Relaxed structures: SrPdPt2O6

In SrPdPt2O6, one Pd atom in 4 was replaced by Ni, Cu or Bi. All runs used one cell of 40 atoms, in which the atoms and the lattice relaxed.

SrPdPt2O6 (Cmmm), relaxed in r2SCAN:
{"group": "Cmmm", "cell": {"a": 7.347, "b": 10.41, "c": 3.219}, "sites": [["O", "4j", 0, 0.1731, 0.5], ["O", "8p", 0.202, 0.3676, 0], ["Pd", "2b", 0, 0.5, 0], ["Pt", "4f", 0.25, 0.25, 0.5], ["Sr", "2a", 0, 0, 0]]}

SrPdPt2O6 (Cmmm), relaxed in r2SCAN+rVV10:
{"group": "Cmmm", "cell": {"a": 7.33, "b": 10.381, "c": 3.205}, "sites": [["O", "4j", 0, 0.1732, 0.5], ["O", "8p", 0.2022, 0.3679, 0], ["Pd", "2b", 0, 0.5, 0], ["Pt", "4f", 0.25, 0.25, 0.5], ["Sr", "2a", 0, 0, 0]]}

Ni substituting for Pd in SrPdPt2O6 (Cmmm), 1 in 4, relaxed in r2SCAN:
{"group": "Immm", "cell": {"a": 7.321, "b": 10.341, "c": 12.875}, "sites": [["Ni", "2b", 0, 0.5, 0.5], ["O", "8l", 0, 0.1709, 0.1246], ["O", "8l", 0, 0.1742, 0.375], ["O", "8n", 0.1907, 0.3738, 0.5], ["O", "8n", 0.2027, 0.3652, 0], ["O", "16o", 0.2013, 0.3675, 0.2482], ["Pd", "2d", 0, 0.5, 0], ["Pd", "4j", 0, 0.5, 0.2475], ["Pt", "16o", 0.2483, 0.2528, 0.3753], ["Sr", "2a", 0, 0, 0], ["Sr", "2c", 0, 0, 0.5], ["Sr", "4i", 0, 0, 0.2506]]}

Ni substituting for Pd in SrPdPt2O6 (Cmmm), 1 in 4, relaxed in PBEsol:
{"group": "Immm", "cell": {"a": 7.282, "b": 10.259, "c": 12.908}, "sites": [["Ni", "2b", 0, 0.5, 0.5], ["O", "8l", 0, 0.1699, 0.1247], ["O", "8l", 0, 0.1732, 0.3749], ["O", "8n", 0.1912, 0.3737, 0.5], ["O", "8n", 0.2027, 0.3653, 0], ["O", "16o", 0.2013, 0.3675, 0.2485], ["Pd", "2d", 0, 0.5, 0], ["Pd", "4j", 0, 0.5, 0.2477], ["Pt", "16o", 0.2484, 0.2527, 0.3754], ["Sr", "2a", 0, 0, 0], ["Sr", "2c", 0, 0, 0.5], ["Sr", "4i", 0, 0, 0.2506]]}

Cu substituting for Pd in SrPdPt2O6 (Cmmm), 1 in 4, spin-polarized, relaxed in r2SCAN:
{"group": "Immm", "cell": {"a": 7.336, "b": 10.39, "c": 12.854}, "sites": [["Cu", "2b", 0, 0.5, 0.5], ["O", "8l", 0, 0.1726, 0.1247], ["O", "8l", 0, 0.1733, 0.3749], ["O", "8n", 0.1961, 0.3691, 0.5], ["O", "8n", 0.2022, 0.3671, 0], ["O", "16o", 0.2017, 0.3677, 0.2499], ["Pd", "2d", 0, 0.5, 0], ["Pd", "4j", 0, 0.5, 0.2497], ["Pt", "16o", 0.2497, 0.2507, 0.3753], ["Sr", "2a", 0, 0, 0], ["Sr", "2c", 0, 0, 0.5], ["Sr", "4i", 0, 0, 0.25]]}

Cu substituting for Pd in SrPdPt2O6 (Cmmm), 1 in 4, spin-polarized, relaxed in PBEsol:
{"group": "Immm", "cell": {"a": 7.293, "b": 10.32, "c": 12.884}, "sites": [["Cu", "2b", 0, 0.5, 0.5], ["O", "8l", 0, 0.172, 0.1247], ["O", "8l", 0, 0.1721, 0.3748], ["O", "8n", 0.1966, 0.3678, 0.5], ["O", "8n", 0.2021, 0.3676, 0], ["O", "16o", 0.2018, 0.3678, 0.2505], ["Pd", "2d", 0, 0.5, 0], ["Pd", "4j", 0, 0.5, 0.2503], ["Pt", "16o", 0.25, 0.2498, 0.1246], ["Sr", "2a", 0, 0, 0], ["Sr", "2c", 0, 0, 0.5], ["Sr", "4i", 0, 0, 0.2498]]}

Bi substituting for Pd in SrPdPt2O6 (Cmmm), 1 in 4, relaxed in r2SCAN:
{"group": "Imm2", "cell": {"a": 7.385, "b": 10.507, "c": 13.035}, "sites": [["Bi", "2b", 0, 0.5, 0.5428], ["O", "4d", 0, 0.1716, 0.623], ["O", "4d", 0, 0.172, 0.3743], ["O", "4d", 0, 0.174, 0.8721], ["O", "4d", 0, 0.174, 0.1244], ["O", "8e", 0.1999, 0.3687, 0.9984], ["O", "8e", 0.2015, 0.3673, 0.2501], ["O", "8e", 0.2037, 0.3658, 0.7492], ["O", "8e", 0.2099, 0.3612, 0.4979], ["Pd", "2b", 0, 0.5, 0.2505], ["Pd", "2b", 0, 0.5, 0.7537], ["Pd", "2b", 0, 0.5, 0.9982], ["Pt", "8e", 0.2467, 0.2533, 0.1245], ["Pt", "8e", 0.2485, 0.2519, 0.873], ["Sr", "2a", 0, 0, 0.2495], ["Sr", "2a", 0, 0, 0.4986], ["Sr", "2a", 0, 0, 0.748], ["Sr", "2a", 0, 0, 0.9968]]}

Bi substituting for Pd in SrPdPt2O6 (Cmmm), 1 in 4, relaxed in PBEsol:
{"group": "Imm2", "cell": {"a": 7.356, "b": 10.422, "c": 13.043}, "sites": [["Bi", "2b", 0, 0.5, 0.5423], ["O", "4d", 0, 0.1705, 0.623], ["O", "4d", 0, 0.1711, 0.3744], ["O", "4d", 0, 0.1735, 0.8721], ["O", "4d", 0, 0.1736, 0.1246], ["O", "8e", 0.2001, 0.3695, 0.9983], ["O", "8e", 0.202, 0.3678, 0.2504], ["O", "8e", 0.2042, 0.3661, 0.7489], ["O", "8e", 0.2118, 0.3602, 0.498], ["Pd", "2b", 0, 0.5, 0.2507], ["Pd", "2b", 0, 0.5, 0.7525], ["Pd", "2b", 0, 0.5, 0.998], ["Pt", "8e", 0.2466, 0.2537, 0.1246], ["Pt", "8e", 0.2483, 0.2522, 0.873], ["Sr", "2a", 0, 0, 0.2494], ["Sr", "2a", 0, 0, 0.4985], ["Sr", "2a", 0, 0, 0.7481], ["Sr", "2a", 0, 0, 0.997]]}

Bi substituting for Pd in SrPdPt2O6 (Cmmm), 1 in 4, relaxed in r2SCAN+rVV10:
{"group": "Imm2", "cell": {"a": 7.365, "b": 10.475, "c": 12.986}, "sites": [["Bi", "2b", 0, 0.5, 0.5436], ["O", "4d", 0, 0.1719, 0.623], ["O", "4d", 0, 0.1721, 0.3744], ["O", "4d", 0, 0.1738, 0.1243], ["O", "4d", 0, 0.174, 0.872], ["O", "8e", 0.2002, 0.3688, 0.9984], ["O", "8e", 0.2016, 0.3675, 0.2499], ["O", "8e", 0.2039, 0.3661, 0.7493], ["O", "8e", 0.2098, 0.3617, 0.4977], ["Pd", "2b", 0, 0.5, 0.2504], ["Pd", "2b", 0, 0.5, 0.7546], ["Pd", "2b", 0, 0.5, 0.9982], ["Pt", "8e", 0.2468, 0.2531, 0.1245], ["Pt", "8e", 0.2486, 0.2518, 0.873], ["Sr", "2a", 0, 0, 0.2495], ["Sr", "2a", 0, 0, 0.4986], ["Sr", "2a", 0, 0, 0.7479], ["Sr", "2a", 0, 0, 0.9967]]}
